Relaxed point defects in Ba2Ca2P2O (I4/mmm)

Each is one defect in a periodic cell, named by the atoms that it adds and removes. Nearby atoms may have rearranged, and its site needn't be the most stable one. Unless it was free, the lattice is the bulk crystal's, which may come from another functional.

Ba in place of one P atom (Ba15Ca14O7P13, charge +1, atomic moments summing to 0.7 μB), loosely relaxed in r2SCAN+rVV10:
49
Lattice="9.2582 -4.6291 0 2.3145 6.9436 -8.3045 2.3145 6.9436 8.3045" pbc="T T T"
Ca 6.989 4.61 -8.292
O 2.397 6.932 -8.267
P 4.716 4.602 -6.32
P 9.299 4.628 -6.187
Ba 2.861 6.926 -5.633
Ba 6.685 2.307 -5.516
Ba 7.012 6.946 -5.467
Ba 9.548 2.352 -3.979
Ba 4.595 9.318 -2.857
Ba 4.682 4.575 -2.835
Ba 9.245 -0.499 -2.706
Ba 9.217 5.151 -2.68
P 7.003 2.307 -2.081
P 2.403 2.231 -2.031
P 6.846 7.035 -2.044
P 11.617 7.023 -1.943
Ca 2.415 -0.024 -0.152
O 4.651 4.644 -0.057
Ca 6.93 9.283 -0.076
O 4.702 -0.015 -0.015
O 9.306 -0.041 0.02
Ca 4.696 2.303 0.004
Ca 9.242 2.307 0.036
Ca 6.953 4.636 0.036
O 9.268 4.669 0.038
O 4.612 9.27 0.002
O 9.261 9.255 0.043
Ca 4.665 11.58 -0.01
Ca 9.305 -2.364 0.117
Ca 6.99 -0.027 0.05
Ca 2.356 4.576 0.056
Ca 11.579 4.698 0.105
Ca 4.674 6.96 0.084
Ca 11.608 9.245 0.118
Ca 9.259 6.99 0.154
P 2.454 2.361 2.037
P 2.324 6.941 2.005
P 6.987 2.311 2.054
P 6.909 6.932 2.059
P 11.563 6.947 2.158
Ba 9.298 -0.066 2.91
Ba 4.669 4.627 2.883
Ba 9.255 4.593 2.88
Ba 4.664 9.335 2.898
Ba 7.024 6.92 5.449
Ba 6.971 2.336 5.482
Ba 2.316 6.906 5.451
P 4.649 4.622 6.226
P 9.253 4.531 6.336

Ba in place of one P atom (Ba15Ca14O7P13, charge +3), relaxed in r2SCAN+rVV10:
49
Lattice="9.2582 -4.6291 0 2.3145 6.9436 -8.3045 2.3145 6.9436 8.3045" pbc="T T T"
Ca 6.964 4.575 -8.141
P 4.584 4.494 -6.263
P 9.288 4.505 -6.119
Ba 6.958 2.163 -5.455
Ba 2.318 6.809 -5.515
Ba 6.477 6.847 -5.545
Ba 9.286 6.801 -4.084
Ba 9.213 -0.205 -2.819
Ba 4.795 4.423 -2.845
Ba 4.753 9.232 -2.807
Ba 9.394 3.924 -2.649
P 2.352 2.248 -2.067
P 6.966 6.838 -2.084
P 11.611 6.819 -2.078
P 6.995 2.132 -1.955
Ca 2.307 -0.059 -0.127
Ca 2.392 4.503 -0.116
Ca 9.279 6.849 -0.064
O 4.657 9.157 -0.074
Ca 9.276 -2.395 0.043
Ca 4.687 2.212 0.034
O 4.687 4.542 -0.048
Ca 6.996 4.545 0.01
O 9.317 4.477 -0.005
Ca 4.725 6.856 0.038
Ca 6.971 9.172 0.043
O 9.281 9.193 0.019
Ca 11.59 9.153 0.03
Ca 4.668 11.491 0
O 4.633 13.808 0.017
O 4.631 -0.089 0.069
Ca 6.969 -0.112 0.128
O 9.335 -0.088 0.062
Ca 11.631 4.606 0.114
Ca 9.224 2.173 0.263
P 2.359 2.227 1.976
P 6.996 6.83 2.048
P 2.429 6.888 1.981
P 11.594 6.862 2.079
P 6.976 2.21 2.186
Ba 9.807 -0.101 2.774
Ba 4.715 4.576 2.837
Ba 9.306 4.595 2.873
Ba 4.677 9.173 2.885
Ba 2.306 6.912 5.458
Ba 6.985 6.902 5.496
Ba 6.967 2.733 5.624
P 4.604 4.621 6.262
P 9.309 4.605 6.361

Ba in place of one P atom (Ba15Ca14O7P13, charge +5), relaxed in r2SCAN+rVV10:
49
Lattice="9.2582 -4.6291 0 2.3145 6.9436 -8.3045 2.3145 6.9436 8.3045" pbc="T T T"
P 4.652 4.613 -6.286
P 9.309 4.554 -6.346
Ba 2.365 6.897 -5.692
Ba 6.709 7.039 -5.59
Ba 7.043 2.273 -5.485
Ba 8.674 5.323 -3.366
Ba 9.106 -0.252 -2.859
Ba 4.807 4.437 -2.862
Ba 4.854 9.466 -2.878
P 2.362 2.356 -2.095
P 7.338 2.454 -2.124
P 11.441 6.558 -2.103
P 6.664 7.037 -2.05
Ba 10.632 3.248 -1.938
Ca 2.34 0.006 -0.152
Ca 9.258 -2.362 -0.062
O 4.657 -0.006 -0.086
O 9.293 -0.006 -0.078
O 9.393 4.477 -0.054
O 4.662 4.609 -0.093
Ca 7.011 4.612 -0.054
O 9.275 9.189 -0.067
Ca 11.574 9.208 -0.064
Ca 6.939 -0.129 0.034
Ca 4.703 2.292 -0.01
Ca 9.271 6.889 -0.01
O 4.611 9.225 -0.011
Ca 6.972 9.238 0.033
Ca 4.726 11.544 -0.046
Ca 9.247 11.534 -0.01
Ca 2.341 4.434 0.128
Ca 4.781 6.926 0.169
Ca 9.009 2.18 0.452
Ca 11.678 4.858 0.487
P 2.321 6.894 1.825
P 2.3 2.273 2.016
P 7.016 6.885 2.042
P 6.848 2.222 2.146
P 11.616 7.018 2.148
Ba 4.701 4.611 2.824
Ba 9.28 -0.18 2.906
Ba 9.179 4.618 2.921
Ba 4.798 9.29 2.921
Ba 2.335 6.929 5.346
Ba 6.978 6.908 5.434
Ba 6.93 2.333 5.466
P 9.264 4.552 6.213
P 4.655 4.661 6.199
O 2.324 6.894 8.219

Ba in place of one P atom (Ba15Ca14O7P13, charge -1, atomic moments summing to 0.7 μB), relaxed in r2SCAN+rVV10:
49
Lattice="9.2582 -4.6291 0 2.3145 6.9436 -8.3045 2.3145 6.9436 8.3045" pbc="T T T"
P 4.67 4.627 -6.294
P 9.23 4.628 -6.295
Ba 2.32 6.942 -5.819
Ba 7.041 2.347 -5.417
Ba 6.86 6.907 -5.417
Ba 9.248 -0.007 -2.843
Ba 4.676 4.586 -2.83
Ba 9.222 4.664 -2.83
Ba 2.32 6.938 -2.764
Ba 4.651 9.259 -2.841
P 2.316 2.305 -2.033
P 6.939 2.318 -2.016
P 6.958 6.933 -2.016
P 11.581 6.948 -2.033
Ca 9.237 -2.311 -0.095
Ca 2.348 0.013 -0.082
Ca 11.55 9.24 -0.082
Ca 4.661 11.564 -0.095
O 4.636 -0.001 -0.03
Ca 6.939 -0.021 0.034
Ca 4.662 2.307 0.035
Ca 6.95 4.627 0.018
Ca 9.237 6.946 0.034
Ca 6.96 9.275 0.033
O 9.262 9.253 -0.031
O 9.256 -0.016 0.059
O 4.648 4.63 0.076
O 9.253 4.625 0.076
O 4.645 9.272 0.063
Ca 9.192 2.296 0.199
Ca 2.324 4.528 0.156
Ca 11.576 4.725 0.157
Ca 4.707 6.958 0.199
P 2.321 6.941 2.038
P 2.359 2.295 2.057
P 6.938 2.288 2.111
P 6.963 6.966 2.11
P 11.54 6.96 2.056
Ba 9.229 -0.178 2.92
Ba 4.651 4.589 2.892
Ba 9.249 4.666 2.891
Ba 4.671 9.431 2.921
Ba 6.914 2.26 5.448
Ba 2.319 6.939 5.381
Ba 6.981 6.99 5.448
P 4.637 4.62 6.225
P 9.26 4.634 6.225
O 2.32 6.941 8.157
Ca 6.949 4.626 8.284

Ba in place of one P atom (Ba15Ca14O7P13, charge -3), loosely relaxed in r2SCAN+rVV10:
49
Lattice="9.2582 -4.6291 0 2.3145 6.9436 -8.3045 2.3145 6.9436 8.3045" pbc="T T T"
P 4.677 4.612 -6.308
P 9.221 4.642 -6.306
Ba 2.319 6.94 -5.864
Ba 7.045 2.357 -5.398
Ba 6.859 6.899 -5.397
Ba 2.314 6.937 -2.863
Ba 9.246 0.06 -2.839
Ba 9.235 4.598 -2.835
Ba 4.664 4.651 -2.831
Ba 4.661 9.191 -2.835
P 2.313 2.322 -2.044
P 6.918 2.313 -2
P 6.983 6.934 -2.002
P 11.584 6.931 -2.045
Ca 9.237 -2.299 -0.114
Ca 2.339 0.019 -0.082
Ca 11.558 9.234 -0.081
Ca 4.66 11.554 -0.118
O 4.627 0.004 -0.024
Ca 6.936 -0.001 0.044
Ca 4.652 2.322 0.021
Ca 6.949 4.626 0.031
Ca 9.247 6.931 0.023
O 9.27 9.248 -0.026
Ca 6.962 9.255 0.041
O 9.24 -0.025 0.106
Ca 2.318 4.589 0.113
O 4.658 4.623 0.137
O 9.242 4.63 0.134
Ca 11.581 4.665 0.117
O 4.66 9.28 0.109
Ca 9.24 2.302 0.184
Ca 4.66 6.952 0.18
P 2.351 2.312 2.028
P 11.549 6.944 2.028
P 6.926 2.285 2.122
P 2.322 6.94 2.131
P 6.971 6.971 2.121
Ba 9.234 -0.182 2.911
Ba 4.617 4.569 2.904
Ba 9.283 4.684 2.899
Ba 4.664 9.436 2.914
Ba 6.911 2.26 5.448
Ba 2.321 6.941 5.406
Ba 6.984 6.992 5.449
P 4.66 4.626 6.238
P 9.239 4.629 6.238
O 2.319 6.942 8.098
Ca 6.95 4.627 8.287

Ba in place of one P atom (Ba15Ca14O7P13, charge +2, atomic moments summing to 0.3 μB), loosely relaxed in r2SCAN+rVV10:
49
Lattice="9.2582 -4.6291 0 2.3145 6.9436 -8.3045 2.3145 6.9436 8.3045" pbc="T T T"
Ca 6.99 4.608 -8.271
O 2.401 6.932 -8.257
P 4.703 4.601 -6.316
P 9.306 4.607 -6.162
Ba 2.881 6.931 -5.615
Ba 6.63 2.284 -5.528
Ba 7.018 6.958 -5.475
Ba 9.482 2.343 -3.999
Ba 4.637 9.357 -2.858
Ba 4.71 4.554 -2.823
Ba 9.222 -0.546 -2.704
Ba 9.178 5.194 -2.693
P 7.048 2.295 -2.069
P 2.419 2.239 -2.04
P 6.836 7.04 -2.048
P 11.609 7.02 -1.951
Ca 2.414 -0.023 -0.15
O 4.653 4.642 -0.065
Ca 6.924 9.287 -0.088
O 4.706 -0.016 0.001
Ca 6.996 -0.034 0.049
O 9.314 -0.041 0.013
Ca 4.702 2.298 -0.002
Ca 9.247 2.304 0.05
Ca 2.362 4.559 0.05
Ca 6.955 4.633 0.038
O 9.272 4.663 0.017
O 4.609 9.273 -0.006
Ca 4.667 11.586 0.01
Ca 9.305 -2.37 0.137
Ca 11.58 4.714 0.088
Ca 4.677 6.96 0.076
Ca 9.257 6.993 0.145
Ca 11.606 9.247 0.11
O 9.254 9.255 0.05
P 2.456 2.356 2.039
P 2.327 6.953 2.001
P 6.992 2.302 2.067
P 6.902 6.923 2.052
P 11.557 6.979 2.166
Ba 9.327 -0.023 2.892
Ba 4.668 4.642 2.883
Ba 9.255 4.589 2.864
Ba 4.637 9.302 2.875
Ba 6.976 2.369 5.491
Ba 2.326 6.9 5.46
Ba 7.021 6.896 5.467
P 4.653 4.63 6.233
P 9.259 4.523 6.344

Ba in place of one P atom (Ba15Ca14O7P13, charge +4, atomic moments summing to 0.2 μB), loosely relaxed in r2SCAN+rVV10:
49
Lattice="9.2582 -4.6291 0 2.3145 6.9436 -8.3045 2.3145 6.9436 8.3045" pbc="T T T"
Ca 6.961 4.577 -8.138
P 4.572 4.486 -6.264
P 9.285 4.512 -6.122
Ba 2.312 6.814 -5.554
Ba 6.98 2.157 -5.457
Ba 6.457 6.831 -5.539
Ba 9.288 6.839 -4.132
Ba 9.182 -0.223 -2.8
Ba 4.828 4.362 -2.836
Ba 4.802 9.264 -2.803
Ba 9.327 4.002 -2.626
P 2.35 2.266 -2.068
P 6.966 6.794 -2.104
P 11.607 6.805 -2.092
P 7.002 2.126 -1.942
Ca 2.309 -0.051 -0.137
Ca 2.4 4.442 -0.054
O 4.683 4.546 -0.067
Ca 9.27 6.854 -0.074
O 4.653 9.142 -0.112
Ca 9.262 -2.394 0.04
O 9.342 -0.078 0.034
Ca 6.994 4.538 0.036
O 9.325 4.468 -0.012
Ca 11.586 9.149 0.012
O 9.279 9.193 0.009
Ca 4.673 11.493 -0.011
O 4.631 13.809 0.024
O 4.629 -0.091 0.064
Ca 6.962 -0.124 0.134
Ca 4.702 2.201 0.056
Ca 11.633 4.647 0.148
Ca 4.778 6.852 0.082
Ca 6.976 9.186 0.053
Ca 9.185 2.168 0.303
P 2.43 6.88 1.916
P 2.356 2.222 1.972
P 7.002 6.836 2.047
P 11.597 6.863 2.074
P 6.968 2.233 2.182
Ba 9.817 -0.113 2.794
Ba 4.73 4.578 2.854
Ba 9.296 4.605 2.882
Ba 4.679 9.179 2.902
Ba 11.56 2.286 5.443
Ba 6.985 6.9 5.496
Ba 6.975 2.736 5.624
P 4.599 4.626 6.255
P 9.313 4.607 6.354

Ba in place of one P atom (Ba15Ca14O7P13, charge -2, atomic moments summing to 0.3 μB), loosely relaxed in r2SCAN+rVV10:
49
Lattice="9.2582 -4.6291 0 2.3145 6.9436 -8.3045 2.3145 6.9436 8.3045" pbc="T T T"
P 4.678 4.611 -6.304
P 9.222 4.644 -6.304
Ba 2.32 6.941 -5.809
Ba 7.055 2.36 -5.397
Ba 6.843 6.893 -5.398
Ba 9.263 0.058 -2.832
Ba 4.656 4.647 -2.822
Ba 9.242 4.602 -2.82
Ba 2.327 6.946 -2.816
Ba 4.631 9.191 -2.832
P 2.309 2.313 -2.04
P 6.922 2.319 -2.012
P 6.976 6.933 -2.012
P 11.589 6.938 -2.04
Ca 9.234 -2.307 -0.11
Ca 2.338 0.016 -0.077
Ca 11.56 9.236 -0.077
Ca 4.664 11.56 -0.108
O 4.628 0.002 -0.033
Ca 6.934 -0.016 0.031
Ca 4.657 2.315 0.016
Ca 6.95 4.627 0.013
Ca 9.242 6.938 0.016
Ca 6.965 9.27 0.034
O 9.27 9.25 -0.033
O 9.247 -0.019 0.085
Ca 2.32 4.556 0.133
O 4.652 4.628 0.108
O 9.249 4.626 0.109
Ca 11.579 4.696 0.134
O 4.653 9.274 0.085
Ca 9.201 2.298 0.192
Ca 4.698 6.955 0.193
P 2.359 2.313 2.042
P 11.54 6.943 2.041
P 6.932 2.29 2.111
P 2.32 6.942 2.065
P 6.968 6.964 2.111
Ba 9.221 -0.19 2.922
Ba 4.631 4.574 2.901
Ba 9.268 4.682 2.904
Ba 4.679 9.444 2.919
Ba 2.318 6.94 5.393
Ba 6.917 2.249 5.451
Ba 6.982 7.002 5.451
P 4.644 4.619 6.226
P 9.25 4.632 6.226
O 2.32 6.942 8.133
Ca 6.949 4.626 8.278

Ca in place of one O atom (Ba14Ca15O6P14, charge +2), relaxed in r2SCAN+rVV10:
49
Lattice="9.2582 -4.6291 0 2.3145 6.9436 -8.3045 2.3145 6.9436 8.3045" pbc="T T T"
Ca 6.892 4.621 -8.267
P 4.596 4.738 -6.27
P 9.228 4.604 -6.176
Ba 6.85 2.382 -5.364
Ba 6.902 6.894 -5.404
Ba 11.544 2.37 -5.283
Ba 9.285 0.032 -2.765
Ba 9.217 4.633 -2.758
Ba 4.573 9.206 -2.771
Ba 4.643 4.703 -2.749
P 2.388 2.43 -2.028
P 6.993 2.35 -1.954
P 11.478 6.935 -1.969
P 11.556 2.332 -1.899
P 6.897 6.942 -1.929
Ca 9.269 -2.324 -0.054
Ca 4.607 11.6 -0.128
Ca 2.355 0.009 -0.031
O 4.644 -0.018 -0.01
Ca 4.64 2.287 -0.044
O 9.258 -0.039 0.057
Ca 9.229 2.301 0.102
Ca 2.306 4.625 0.074
O 4.612 4.616 0.107
Ca 6.917 4.627 0.094
O 9.217 4.638 0.149
Ca 11.515 4.652 0.087
Ca 9.186 6.948 0.115
Ca 6.889 9.249 0.065
O 4.571 9.31 0.077
O 9.179 9.26 0.115
Ca 6.963 -0.039 0.182
Ca 4.588 6.952 0.194
Ca 11.434 9.264 0.206
P 2.258 2.216 2.038
P 6.941 2.228 2.122
P 11.481 7.032 2.131
P 11.457 2.295 2.301
P 6.798 6.97 2.267
Ba 4.602 4.209 2.801
Ba 4.618 9.717 2.781
Ba 9.248 -0.091 2.912
Ba 9.215 4.623 2.911
Ba 4.345 6.973 4.474
Ba 6.859 2.253 5.526
Ca 10.666 2.248 5.585
Ba 7.409 6.93 5.584
P 4.61 4.538 6.269
P 9.253 4.542 6.343

Ca in place of one O atom (Ba14Ca15O6P14, charge +4), relaxed in r2SCAN+rVV10:
49
Lattice="9.2582 -4.6291 0 2.3145 6.9436 -8.3045 2.3145 6.9436 8.3045" pbc="T T T"
Ca 6.894 4.621 -8.24
P 4.547 4.784 -6.298
P 9.264 4.564 -6.21
Ba 6.917 6.873 -5.367
Ba 6.851 2.392 -5.349
Ba 11.525 2.376 -5.163
Ba 9.27 0.034 -2.768
Ba 4.565 9.191 -2.765
Ba 4.64 4.674 -2.73
Ba 9.211 4.651 -2.732
P 2.287 2.323 -1.99
P 6.99 2.351 -1.961
P 11.551 2.325 -1.89
P 6.884 6.953 -1.942
P 11.551 7.034 -1.948
Ca 4.659 2.286 -0.059
Ca 4.584 11.505 -0.091
Ca 9.262 -2.224 0
Ca 2.461 0.015 -0.019
O 4.678 -0.025 -0.019
O 9.257 -0.018 0.068
Ca 9.216 2.312 0.109
Ca 2.3 4.646 0.081
O 4.597 4.601 0.107
Ca 6.909 4.635 0.097
O 9.217 4.649 0.141
Ca 11.505 4.63 0.105
Ca 9.167 6.952 0.103
Ca 6.873 9.235 0.086
O 4.556 9.297 0.086
O 9.15 9.273 0.098
Ca 6.967 -0.004 0.215
Ca 4.587 6.944 0.195
Ca 11.348 9.259 0.152
P 2.204 2.16 2.013
P 6.941 2.237 2.143
P 11.53 7.085 2.08
P 6.844 6.979 2.24
P 11.454 2.292 2.319
Ba 4.544 4.137 2.792
Ba 4.602 9.762 2.811
Ba 9.224 -0.108 2.925
Ba 9.199 4.653 2.895
Ba 4.491 6.965 4.354
Ca 10.749 2.236 5.337
Ba 6.813 2.287 5.532
Ba 7.492 6.872 5.603
P 4.51 4.656 6.308
P 9.347 4.449 6.369

Ca in place of one O atom (Ba14Ca15O6P14, charge +3, atomic moments summing to 0.2 μB), relaxed in r2SCAN+rVV10:
49
Lattice="9.2582 -4.6291 0 2.3145 6.9436 -8.3045 2.3145 6.9436 8.3045" pbc="T T T"
Ca 6.894 4.622 -8.253
P 4.577 4.758 -6.284
P 9.239 4.59 -6.187
Ba 6.852 2.385 -5.358
Ba 6.909 6.885 -5.383
Ba 11.531 2.375 -5.236
Ba 9.275 0.024 -2.764
Ba 4.567 9.201 -2.765
Ba 9.212 4.646 -2.746
Ba 4.634 4.684 -2.736
P 6.989 2.349 -1.954
P 2.317 2.353 -2.018
P 11.518 6.997 -1.96
P 11.55 2.327 -1.901
P 6.886 6.951 -1.936
Ca 4.644 2.281 -0.054
Ca 4.591 11.563 -0.1
Ca 9.256 -2.281 -0.009
Ca 2.398 0.008 -0.03
O 4.653 -0.023 -0.015
O 9.253 -0.034 0.066
Ca 9.222 2.306 0.104
Ca 2.297 4.627 0.076
O 4.599 4.604 0.102
Ca 6.911 4.63 0.096
O 9.216 4.643 0.139
Ca 11.508 4.648 0.093
Ca 9.174 6.952 0.111
Ca 6.88 9.248 0.072
O 4.561 9.311 0.083
O 9.166 9.269 0.099
Ca 6.961 -0.023 0.204
Ca 4.584 6.948 0.188
Ca 11.397 9.261 0.18
P 2.232 2.19 2.027
P 6.939 2.23 2.127
P 11.498 7.054 2.109
P 6.826 6.975 2.244
P 11.456 2.291 2.315
Ba 4.574 4.149 2.792
Ba 4.601 9.761 2.797
Ba 9.236 -0.085 2.93
Ba 9.211 4.627 2.907
Ba 4.457 6.969 4.357
Ba 6.842 2.275 5.528
Ca 10.789 2.25 5.529
Ba 7.453 6.897 5.601
P 4.549 4.617 6.278
P 9.299 4.492 6.355

Ca in place of one P atom (Ba14Ca15O7P13, charge +1, atomic moments summing to 0.7 μB), relaxed in r2SCAN+rVV10:
49
Lattice="9.2582 -4.6291 0 2.3145 6.9436 -8.3045 2.3145 6.9436 8.3045" pbc="T T T"
Ca 6.949 4.627 -8.298
P 4.657 4.609 -6.296
P 9.241 4.645 -6.296
Ba 2.32 6.941 -5.628
Ba 7.064 2.31 -5.449
Ba 6.837 6.946 -5.448
Ba 9.077 -0.181 -2.884
Ba 4.82 4.43 -2.887
Ba 9.08 4.819 -2.887
Ba 4.825 9.436 -2.884
Ca 2.324 6.939 -2.434
P 2.329 2.349 -2.055
P 11.57 6.905 -2.056
P 7.021 2.291 -2.031
P 6.876 6.96 -2.031
Ca 9.234 -2.325 -0.032
Ca 2.331 0.015 -0.048
O 4.636 0.008 -0.012
Ca 6.934 -0.037 0.04
O 9.274 -0.002 -0.014
Ca 4.665 2.303 0.018
O 4.631 4.647 -0.008
Ca 6.95 4.626 0.006
O 9.267 4.606 -0.009
Ca 9.233 6.95 0.016
O 9.262 9.246 -0.012
Ca 11.566 9.239 -0.048
O 4.625 9.255 -0.015
Ca 6.965 9.291 0.039
Ca 4.663 11.579 -0.032
Ca 2.322 4.485 0.15
Ca 11.577 4.768 0.149
Ca 9.14 2.288 0.175
Ca 4.76 6.965 0.176
P 2.345 2.317 2.05
P 2.321 6.941 1.971
P 11.553 6.937 2.048
P 6.924 2.306 2.092
P 6.976 6.948 2.092
Ba 9.237 -0.117 2.919
Ba 4.678 4.642 2.869
Ba 9.222 4.612 2.866
Ba 4.663 9.372 2.919
Ba 2.319 6.939 5.404
Ba 6.938 2.301 5.465
Ba 6.957 6.95 5.466
P 9.238 4.581 6.231
P 4.66 4.673 6.231
O 2.32 6.941 8.243

Ca in place of one P atom (Ba14Ca15O7P13, charge +3), relaxed in r2SCAN+rVV10:
49
Lattice="9.2582 -4.6291 0 2.3145 6.9436 -8.3045 2.3145 6.9436 8.3045" pbc="T T T"
Ca 6.944 4.629 -8.287
P 4.624 4.623 -6.263
P 9.261 4.632 -6.261
Ba 2.314 6.942 -5.599
Ba 7.016 2.308 -5.46
Ba 6.869 6.95 -5.462
Ba 9.09 -0.176 -2.877
Ba 4.793 4.436 -2.879
Ba 9.086 4.822 -2.881
Ba 4.811 9.448 -2.884
P 2.323 2.373 -2.065
P 11.564 6.875 -2.065
P 7.046 2.297 -2.035
P 6.834 6.962 -2.035
Ca 2.344 6.985 -1.624
O 4.596 9.241 -0.05
Ca 9.201 -2.334 -0.04
Ca 6.931 -0.069 0.025
Ca 2.334 0.031 -0.045
O 4.64 0.008 -0.006
O 9.283 0.007 -0.039
Ca 4.693 2.297 0.018
Ca 6.944 4.624 -0.003
O 9.275 4.602 -0.043
O 4.614 4.653 -0.04
Ca 9.19 6.959 0.017
O 9.245 9.248 -0.01
Ca 11.552 9.225 -0.045
Ca 6.955 9.327 0.024
Ca 4.685 11.588 -0.042
Ca 9.002 2.288 0.227
Ca 2.317 4.35 0.212
Ca 11.566 4.92 0.227
Ca 4.897 6.963 0.238
P 2.317 6.946 1.704
P 2.317 2.277 2.094
P 6.892 2.314 2.116
P 6.999 6.945 2.118
P 11.571 6.986 2.097
Ba 9.219 -0.079 2.891
Ba 4.68 4.634 2.874
Ba 9.209 4.625 2.877
Ba 4.669 9.335 2.895
Ba 2.314 6.946 5.403
Ba 6.936 2.325 5.475
Ba 6.954 6.935 5.477
P 9.229 4.576 6.232
P 4.66 4.683 6.232
O 2.313 6.94 8.249

Ca in place of one P atom (Ba14Ca15O7P13, charge -1), relaxed in r2SCAN+rVV10:
49
Lattice="9.2582 -4.6291 0 2.3145 6.9436 -8.3045 2.3145 6.9436 8.3045" pbc="T T T"
Ca 6.944 4.63 -8.284
P 4.648 4.614 -6.298
P 9.241 4.646 -6.298
Ba 2.315 6.943 -5.629
Ba 7.046 2.323 -5.383
Ba 6.844 6.935 -5.383
Ba 9.116 -0.125 -2.896
Ba 4.798 4.451 -2.888
Ba 9.091 4.807 -2.888
Ba 4.774 9.384 -2.894
Ca 11.572 2.317 -2.419
P 2.32 2.294 -2.012
P 6.961 2.297 -2.005
P 6.926 6.959 -2.005
P 11.567 6.964 -2.013
Ca 9.224 -2.322 -0.037
Ca 2.329 0.006 -0.044
O 4.632 0.006 0.02
O 9.272 0.004 -0.005
Ca 4.657 2.301 0.029
O 4.622 4.649 0.012
Ca 6.944 4.629 0.019
O 9.266 4.61 0.01
Ca 9.231 6.958 0.03
O 4.616 9.253 -0.009
O 9.256 9.254 0.018
Ca 11.559 9.253 -0.043
Ca 4.664 11.581 -0.038
Ca 6.931 -0.035 0.052
Ca 6.957 9.295 0.052
Ca 9.135 2.294 0.181
Ca 2.317 4.474 0.154
Ca 11.572 4.786 0.154
Ca 4.754 6.965 0.181
P 2.316 6.946 1.97
P 2.327 2.306 2.072
P 6.916 2.315 2.103
P 6.973 6.946 2.103
P 11.563 6.954 2.072
Ba 4.66 4.636 2.911
Ba 9.229 4.624 2.909
Ba 9.235 -0.121 2.987
Ba 4.654 9.379 2.987
Ba 2.314 6.943 5.41
Ba 6.913 2.302 5.471
Ba 6.974 6.956 5.472
P 9.246 4.596 6.254
P 4.643 4.662 6.254
O 2.315 6.944 8.269

Ca in place of one P atom (Ba14Ca15O7P13, charge -3), relaxed in r2SCAN+rVV10:
49
Lattice="9.2582 -4.6291 0 2.3145 6.9436 -8.3045 2.3145 6.9436 8.3045" pbc="T T T"
Ca 6.944 4.63 -8.255
P 4.65 4.621 -6.275
P 9.239 4.641 -6.276
Ba 11.571 2.316 -5.681
Ba 7.073 2.277 -5.352
Ba 6.814 6.983 -5.354
Ba 9.221 -0.017 -2.87
Ba 4.816 4.467 -2.869
Ba 9.075 4.788 -2.867
Ba 4.667 9.274 -2.869
Ca 2.319 6.942 -2.675
P 2.337 2.287 -2.017
P 6.95 2.303 -1.986
P 6.936 6.952 -1.986
P 11.55 6.969 -2.019
Ca 9.23 -2.314 -0.056
Ca 11.557 9.242 -0.053
Ca 4.658 11.574 -0.054
Ca 2.331 0.016 -0.049
O 4.628 0.005 0.02
Ca 4.648 2.309 0.029
O 4.628 4.646 0.03
O 9.26 4.614 0.031
Ca 9.24 6.951 0.027
O 9.26 9.255 0.02
Ca 6.932 -0.029 0.067
O 9.246 -0.017 0.085
Ca 2.309 4.534 0.105
Ca 6.944 4.629 0.061
Ca 11.58 4.726 0.105
O 4.644 9.278 0.086
Ca 6.957 9.289 0.07
Ca 9.188 2.291 0.157
Ca 4.703 6.969 0.161
P 2.338 2.331 2.046
P 2.315 6.947 2.023
P 11.549 6.931 2.043
P 6.918 2.319 2.096
P 6.974 6.942 2.097
Ba 4.616 4.608 2.942
Ba 9.272 4.65 2.944
Ba 9.266 -0.122 2.97
Ba 4.625 9.382 2.97
Ba 11.57 2.314 5.395
Ba 6.906 2.315 5.452
Ba 6.983 6.942 5.452
P 4.643 4.643 6.27
P 9.243 4.615 6.269
O 2.314 6.944 8.224

Ca in place of one P atom (Ba14Ca15O7P13, charge +2, atomic moments summing to 0.3 μB), relaxed in r2SCAN+rVV10:
49
Lattice="9.2582 -4.6291 0 2.3145 6.9436 -8.3045 2.3145 6.9436 8.3045" pbc="T T T"
Ca 6.949 4.627 -8.302
P 4.651 4.627 -6.285
P 9.247 4.627 -6.285
Ba 2.319 6.941 -5.647
Ba 7.019 2.309 -5.478
Ba 6.879 6.945 -5.476
Ba 9.083 -0.218 -2.882
Ba 4.82 4.394 -2.886
Ba 9.084 4.849 -2.885
Ba 4.816 9.479 -2.886
Ca 2.344 6.937 -2.267
P 7.07 2.287 -2.052
P 6.822 6.966 -2.051
P 2.339 2.34 -2.046
P 11.558 6.914 -2.048
Ca 2.34 0.019 -0.055
Ca 11.557 9.235 -0.056
Ca 9.231 -2.332 -0.032
O 4.648 0.006 -0.018
Ca 6.944 -0.048 0.025
O 9.285 -0.006 -0.025
Ca 4.679 2.297 0.022
O 4.629 4.642 -0.027
Ca 6.949 4.625 0.007
O 9.267 4.612 -0.026
Ca 9.219 6.956 0.021
O 9.249 9.248 -0.019
O 4.612 9.255 -0.03
Ca 6.953 9.302 0.025
Ca 4.664 11.584 -0.032
Ca 9.117 2.288 0.183
Ca 2.325 4.45 0.176
Ca 11.572 4.801 0.174
Ca 4.787 6.964 0.193
P 2.321 6.941 1.914
P 2.343 2.29 2.066
P 6.924 2.305 2.09
P 6.977 6.95 2.093
P 11.555 6.965 2.065
Ba 9.23 -0.116 2.91
Ba 4.685 4.639 2.865
Ba 9.216 4.616 2.863
Ba 4.668 9.371 2.909
Ba 2.319 6.942 5.401
Ba 6.941 2.316 5.461
Ba 6.957 6.938 5.464
P 9.237 4.578 6.23
P 4.66 4.677 6.231
O 2.319 6.941 8.252
